Relaxed surfaces of MoTa3W3LaSe14 (P-6)

Miller indices refer to the conventional cell with roughly a = 9.0 Å, c = 7.7 Å. A slab's termination, or an adsorbate's site, needn't be the most stable one. Unless it was free, the lattice is the bulk crystal's, which may come from another functional.

A (0001) slab (4 La, 4 Mo, 56 Se, 12 Ta and 12 W atoms), relaxed in r2SCAN+rVV10:
88
Lattice="8.9499 0 0 0 15.5017 0 0 0 30.4756" pbc="T T F"
La 4.497 12.924 8.255
Se 1.88 0.433 9.817
Se 2.351 12.494 9.829
Se 8.302 13.669 9.796
Se 5.167 14.989 9.837
Se 7.689 1.527 9.861
Se 4.479 2.658 9.879
Se 1.318 3.695 9.899
Se 7.006 4.796 9.915
Se 3.858 5.914 9.914
Se 0.653 7.027 9.914
Se 6.4 8.059 9.896
Se 3.19 9.153 9.856
Se 8.947 10.26 9.863
Se 5.877 11.256 9.851
Ta 3.155 14.42 11.447
W 5.779 1.219 11.523
W 2.607 2.189 11.516
W 1.294 8.903 11.535
W 7.095 9.874 11.54
Ta 3.816 11.033 11.474
W 0.52 12.142 11.491
Ta 6.398 13.296 11.455
Mo 8.927 15.493 11.479
Ta 8.327 3.318 11.565
W 5.079 4.426 11.563
Ta 1.945 5.546 11.583
Ta 7.673 6.639 11.589
Mo 4.495 7.757 11.557
Se 1.89 0.356 13.134
Se 5.801 11.387 13.118
Se 2.456 12.54 13.101
Se 8.289 13.665 13.141
Se 5.115 14.844 13.105
Se 7.68 1.431 13.191
Se 4.473 2.583 13.195
Se 1.374 3.595 13.221
Se 6.932 4.757 13.24
Se 3.875 5.931 13.233
Se 0.692 7.132 13.235
Se 6.378 8.134 13.242
Se 3.207 9.239 13.186
Se 0.002 10.339 13.189
La 0.006 5.167 15.219
La 4.481 12.918 15.256
Se 1.903 0.383 17.234
Se 2.457 12.508 17.235
Se 8.35 13.682 17.242
Se 5.167 14.882 17.241
Se 7.682 1.488 17.289
Se 4.477 2.588 17.287
Se 3.814 5.914 17.334
Se 6.365 8.107 17.342
Se 3.205 9.181 17.285
Se 8.948 10.333 17.28
Se 5.849 11.346 17.255
Se 1.326 3.636 17.358
Se 6.931 4.789 17.375
Se 0.64 7.093 17.371
Mo 0.02 0.006 18.918
W 5.769 1.152 18.941
W 2.62 2.123 18.936
Ta 3.852 11.068 18.91
W 0.604 12.177 18.913
Ta 6.42 13.297 18.893
Ta 3.198 14.39 18.886
Ta 8.291 3.283 19.001
W 4.995 4.391 18.984
Ta 1.923 5.546 19.02
Ta 7.63 6.669 19.029
Mo 4.452 7.742 18.997
W 1.304 8.969 18.952
W 7.082 9.94 18.96
Se 1.925 0.308 20.579
Se 7.664 1.402 20.62
Se 4.472 2.509 20.613
Se 1.402 3.506 20.625
Se 6.826 4.743 20.647
Se 0.692 7.238 20.638
Se 3.214 9.278 20.614
Se 0.004 10.409 20.597
Se 5.793 11.446 20.576
Se 2.531 12.547 20.56
Se 8.333 13.665 20.562
Se 5.128 14.778 20.561
Se 3.827 5.919 20.679
Se 6.355 8.184 20.659
La 0.022 5.174 22.22

A (0001) slab (6 La, 6 Mo, 84 Se, 18 Ta and 18 W atoms), relaxed in r2SCAN+rVV10 with the first 46 atoms held:
132
Lattice="8.9499 0 0 0 15.5017 0 0 0 37.8934" pbc="T T F"
La 0 5.167 15.238
La 4.475 12.918 15.238
Se 1.899 0.374 17.277
Se 7.677 1.458 17.277
Se 4.475 2.584 17.281
Se 1.353 3.615 17.302
Se 6.929 4.771 17.302
Se 3.849 5.919 17.277
Se 0.668 7.115 17.302
Se 6.374 8.124 17.277
Se 3.202 9.209 17.277
Se 0 10.334 17.281
Se 5.828 11.366 17.302
Se 2.454 12.522 17.302
Se 8.324 13.67 17.277
Se 5.143 14.866 17.302
Mo 0 0 18.947
W 5.773 1.189 18.947
W 2.618 2.157 18.947
Ta 8.308 3.292 18.947
W 5.034 4.405 18.947
Ta 1.945 5.549 18.947
Ta 7.647 6.66 18.947
Mo 4.475 7.751 18.947
W 1.298 8.94 18.947
W 7.093 9.908 18.947
Ta 3.833 11.043 18.947
W 0.559 12.156 18.947
Ta 6.419 13.3 18.947
Ta 3.172 14.411 18.947
Se 1.899 0.374 20.616
Se 7.677 1.458 20.616
Se 4.475 2.584 20.613
Se 1.353 3.615 20.591
Se 6.929 4.771 20.591
Se 3.849 5.919 20.616
Se 0.668 7.115 20.591
Se 6.374 8.124 20.616
Se 3.202 9.209 20.616
Se 0 10.334 20.613
Se 5.828 11.366 20.591
Se 2.454 12.522 20.591
Se 8.324 13.67 20.616
Se 5.143 14.866 20.591
La 0 5.167 22.656
La 4.475 12.918 22.656
La 4.489 12.923 8.26
Se 1.88 0.427 9.822
Se 2.349 12.496 9.842
Se 8.298 13.668 9.807
Se 5.165 14.983 9.847
Se 7.687 1.52 9.861
Se 4.479 2.652 9.875
Se 1.32 3.691 9.889
Se 7.006 4.795 9.903
Se 3.86 5.916 9.902
Se 0.655 7.032 9.903
Se 6.4 8.065 9.889
Se 3.189 9.161 9.855
Se 8.945 10.265 9.866
Se 5.874 11.263 9.86
W 5.779 1.219 11.525
W 2.607 2.191 11.513
Mo 4.496 7.759 11.549
W 1.293 8.902 11.531
W 7.093 9.874 11.542
Ta 3.815 11.034 11.483
W 0.516 12.141 11.501
Ta 6.396 13.297 11.468
Ta 3.154 14.421 11.46
Mo 8.925 15.494 11.486
Ta 8.328 3.319 11.556
W 5.079 4.427 11.553
Ta 1.946 5.547 11.569
Ta 7.674 6.639 11.577
Se 1.889 0.365 13.14
Se 5.802 11.381 13.13
Se 2.45 12.538 13.113
Se 5.116 14.85 13.117
Se 7.681 1.439 13.191
Se 4.472 2.59 13.192
Se 1.371 3.604 13.211
Se 6.935 4.76 13.227
Se 3.874 5.93 13.222
Se 0.69 7.124 13.223
Se 6.378 8.126 13.235
Se 3.205 9.231 13.186
Se 0.001 10.33 13.191
Se 8.288 13.667 13.153
Se 1.903 0.375 24.659
Se 7.68 1.48 24.708
Se 4.476 2.58 24.702
Se 3.813 5.917 24.741
Se 3.206 9.19 24.702
Se 8.947 10.341 24.702
Se 5.846 11.355 24.683
Se 2.46 12.511 24.666
Se 8.349 13.681 24.672
Se 5.165 14.875 24.671
Se 1.327 3.63 24.763
Se 6.925 4.787 24.78
Se 0.641 7.1 24.776
Se 6.364 8.115 24.753
Mo 0.021 0.008 26.344
Ta 3.853 11.069 26.338
W 0.604 12.178 26.341
Ta 6.421 13.297 26.324
Ta 3.199 14.39 26.317
W 5.768 1.151 26.362
W 2.618 2.124 26.352
Ta 8.29 3.283 26.41
W 4.991 4.391 26.392
Ta 1.921 5.546 26.425
Ta 7.628 6.67 26.434
Mo 4.451 7.743 26.408
W 1.304 8.97 26.368
W 7.082 9.942 26.38
Se 1.925 0.314 28.004
Se 7.664 1.41 28.039
Se 4.47 2.515 28.027
Se 1.399 3.512 28.034
Se 0.69 7.232 28.047
Se 3.212 9.271 28.033
Se 0.004 10.403 28.019
Se 5.795 11.442 28.004
Se 2.531 12.545 27.991
Se 8.335 13.667 27.991
Se 5.129 14.783 27.99
Se 6.824 4.745 28.052
Se 3.823 5.917 28.086
Se 6.355 8.178 28.071
La 0.014 5.172 29.634
